Relaxed surfaces of V5Se8 (P-1)

Miller indices refer to the conventional cell with roughly a = 6.8 Å, b = 13.3 Å, c = 8.3 Å, alpha = 53.3°, beta = 128.1°, gamma = 119.0°. A slab's termination, or an adsorbate's site, needn't be the most stable one. Unless it was free, the lattice is the bulk crystal's, which may come from another functional.

A (100) slab (32 Se and 20 V atoms), relaxed in PBEsol:
52
Lattice="8.2774 0 0 0.4952 10.5794 0 0 0 23.1697" pbc="T T F"
Se 1.54 5.177 6.784
Se 7.529 7.685 7.259
Se 5.55 10.258 7.268
Se 3.169 2.307 7.384
Se 7.904 1.77 7.63
Se 4.03 7.022 7.573
Se 2.051 9.663 7.59
Se 5.978 4.39 7.788
V 1.605 7.274 7.899
V 3.591 4.618 7.957
V 7.936 10.008 8.005
V 5.538 2.026 8.067
V 3.284 0.335 8.948
V 5.661 8.316 8.905
V 3.38 6.652 9.926
V 7.383 1.355 10.03
V 1.45 9.372 9.973
Se 1.004 6.926 10.121
V 5.65 3.895 10.218
Se 3.097 4.271 10.18
Se 7.351 9.571 10.244
Se 4.965 1.578 10.315
Se 8.013 3.793 10.462
Se 5.864 6.404 10.524
Se 1.535 1.14 10.591
Se 3.924 9.034 10.578
Se 7.33 1.327 12.645
Se 3.383 6.591 12.577
Se 1.489 9.277 12.593
Se 5.182 3.938 12.707
Se 8.231 6.153 12.854
Se 6.341 8.738 12.925
Se 3.912 0.805 13.049
Se 1.821 3.463 12.987
V 7.546 3.836 12.952
V 5.813 6.373 13.138
V 1.536 1.085 13.243
V 3.964 8.937 13.196
V 1.635 7.396 14.221
V 8.029 9.994 14.264
V 7.658 5.703 15.102
V 1.326 3.114 15.211
V 5.755 8.301 15.163
V 3.311 0.462 15.271
Se 7.216 3.341 15.381
Se 5.292 5.96 15.538
Se 0.887 0.709 15.596
Se 3.363 8.65 15.58
Se 1.749 5.424 15.785
Se 5.663 0.043 15.913
Se 8.14 8.051 15.9
Se 3.382 2.558 16.381

A (1-10) slab (48 Se and 30 V atoms), relaxed in PBEsol:
78
Lattice="8.2774 0 0 -3.5489 10.9906 0 0 0 31.9946" pbc="T T F"
Se 5.333 6.15 7.786
Se 3.194 3.92 8.047
Se -0.4 3.553 8.449
V 5.575 3.947 8.822
Se 5.031 1.527 9.118
Se 1.531 1.265 9.636
V 7.414 1.647 9.897
V 6.011 6.471 9.941
Se 0.002 6.593 9.97
V 3.219 3.008 10.188
Se 3.409 10.246 10.271
V -0.898 4.311 10.788
Se -0.164 9.848 10.915
Se 4.97 4.623 11.009
V -2.585 10.398 11.032
Se 1.536 4.356 11.375
V 5.102 0.582 11.46
Se 5.36 7.962 11.643
V 0.94 1.972 11.918
Se 6.834 2.291 12.086
Se 2.011 7.602 12.332
V -0.414 7.785 12.277
Se 3.419 1.996 12.591
Se -0.932 5.523 13.088
V -0.6 10.515 13.223
Se -3.013 10.949 13.252
Se 3.939 5.303 13.706
V 1.548 5.617 13.656
Se 1.846 10.63 13.777
Se 1 3.186 14.246
Se -1.071 8.535 14.476
V 1.373 8.289 14.555
Se 5.838 2.887 14.882
V 3.466 3.243 14.914
Se 3.81 8.355 15.193
V -0.73 4.576 15.414
Se 2.912 0.831 15.509
V 3.304 6.035 15.88
Se 0.902 6.334 15.887
Se 7.75 0.548 16.11
V 5.348 0.848 16.116
Se 5.74 6.052 16.488
V 1.104 2.306 16.583
Se 1.292 9.518 16.803
V 5.186 3.639 17.082
Se 2.814 3.995 17.115
V 3.73 9.584 17.442
Se -2.104 9.337 17.52
Se -0.625 3.696 17.751
Se 3.257 7.243 18.219
V 7.104 1.265 18.341
Se 4.713 1.58 18.291
Se -0.161 6.923 18.745
V 5.703 7.358 18.773
Se 1.307 1.359 18.908
Se 5.233 4.886 19.406
V -2.761 10.088 19.72
Se 3.092 10.271 19.664
Se 1.817 4.59 19.911
V -0.565 4.91 20.078
Se -0.257 9.91 20.354
V 3.55 6.3 20.536
Se 7.117 2.526 20.622
Se 3.683 2.258 20.987
V -0.589 7.475 20.965
Se 5.266 8.025 21.082
V 1.274 2.57 21.209
Se 1.694 7.626 21.726
V 5.433 3.873 21.809
Se 0.372 0.289 22.027
V 2.64 0.411 22.055
V 1.238 5.235 22.1
Se -1.157 5.617 22.361
Se 3.621 5.355 22.879
V 3.076 2.935 23.175
Se 0.775 3.329 23.548
Se 5.457 2.961 23.95
Se 3.319 0.732 24.21

A (001) slab (32 Se and 20 V atoms, net moment 5.2 μB), relaxed in PBEsol with the first 18 atoms held:
52
Lattice="6.8459 0 0 0.5673 11.5354 0 0 0 26.7418" pbc="T T F"
V 4.633 4.343 11.828
V 3.073 7.255 11.799
V 1.351 10.132 11.848
V 6.106 1.443 11.852
V 0.549 4.052 11.943
V 5.923 6.952 11.919
V 4.399 9.798 11.922
V 2.11 1.14 11.972
Se 4.147 2.245 13.199
Se 2.59 5.129 13.153
Se 1.075 8.033 13.184
Se 6.298 10.927 13.231
Se 0.7 2.248 13.589
Se 6.062 5.189 13.583
Se 4.538 8.053 13.572
Se 2.865 10.876 13.553
V 4.195 4.192 14.835
V 2.715 7.001 14.808
Se 1.76 2.811 7.241
V 2.438 1.572 9.137
V 1.11 4.113 9.114
Se 5.965 3.21 10.141
Se 0.65 0.342 10.157
Se 4.459 6.131 10.156
Se 2.877 9.038 10.196
Se 4.09 0.377 10.518
Se 1.047 6.14 10.527
Se 6.297 9.001 10.529
Se 2.642 3.302 10.728
Se 0.864 5.9 16.004
Se 4.046 0.409 16.142
Se 2.362 3.102 16.103
Se 0.592 0.235 16.318
Se 6.111 8.889 16.255
Se 5.843 3.157 16.362
Se 4.315 6.077 16.509
Se 2.786 8.885 16.576
V 4.629 10.237 17.643
V 0.932 4.155 17.749
V 6.491 6.945 17.703
V 5.752 1.192 17.8
V 2.319 1.366 17.785
V 3.899 3.908 17.806
V 2.211 6.774 17.774
V 0.785 9.868 17.827
Se 5.845 5.085 19.107
Se 2.818 10.774 19.163
Se 0.64 2.215 19.312
Se 4.041 2.159 19.401
Se 2.485 5.063 19.441
Se 0.956 7.95 19.45
Se 6.135 10.859 19.422

A (-111) slab (32 Se and 20 V atoms), relaxed in PBEsol:
52
Lattice="6.7306 0 0 1.789 10.4388 0 0 0 28.5547" pbc="T T F"
Se 1.123 4.195 7.234
Se 2.773 10.39 7.962
V 1.352 2.231 8.368
Se 7.665 7.197 8.737
Se 3.585 2.134 9.005
Se 4.589 7.932 9.318
V 7.454 4.965 9.598
V 4.724 10.313 9.614
V 2.326 8.811 9.869
Se 6.469 2.722 9.963
Se 7.004 10.154 10.372
Se 2.832 4.915 10.576
V 2.031 2.631 10.88
V 6.572 7.742 11.027
Se 5.902 5.409 11.359
Se 1.599 0.121 11.51
V 6.24 1.412 12.024
Se 2.087 7.666 12.034
Se 4.021 2.362 12.443
V 5.635 10.247 12.379
V 1.336 5.385 12.51
Se 5.039 8.012 12.931
Se 0.966 3.018 13.15
V 7.262 7.965 13.791
Se 3.455 5.138 13.924
Se 7.596 10.407 13.944
Se 2.68 0.492 14.608
Se 6.821 5.761 14.628
V 3.014 2.933 14.76
Se 2.579 7.881 15.402
Se 5.237 2.886 15.621
V 2.209 5.513 16.042
Se 6.255 8.537 16.109
V 4.641 0.651 16.172
Se 1.458 3.232 16.517
V 4.036 9.486 16.528
Se 0.158 0.338 17.041
Se 4.374 5.489 17.193
V 3.703 3.156 17.525
V 1.514 8.268 17.672
Se 7.444 5.984 17.975
Se 3.271 0.745 18.179
Se 3.807 8.176 18.589
V 1.218 2.087 18.682
V 5.551 0.586 18.937
V 2.821 5.933 18.954
Se 5.686 2.965 19.233
Se 6.691 8.765 19.547
Se 2.611 3.702 19.814
V 2.193 8.667 20.184
Se 0.772 0.508 20.59
Se 2.423 6.703 21.317
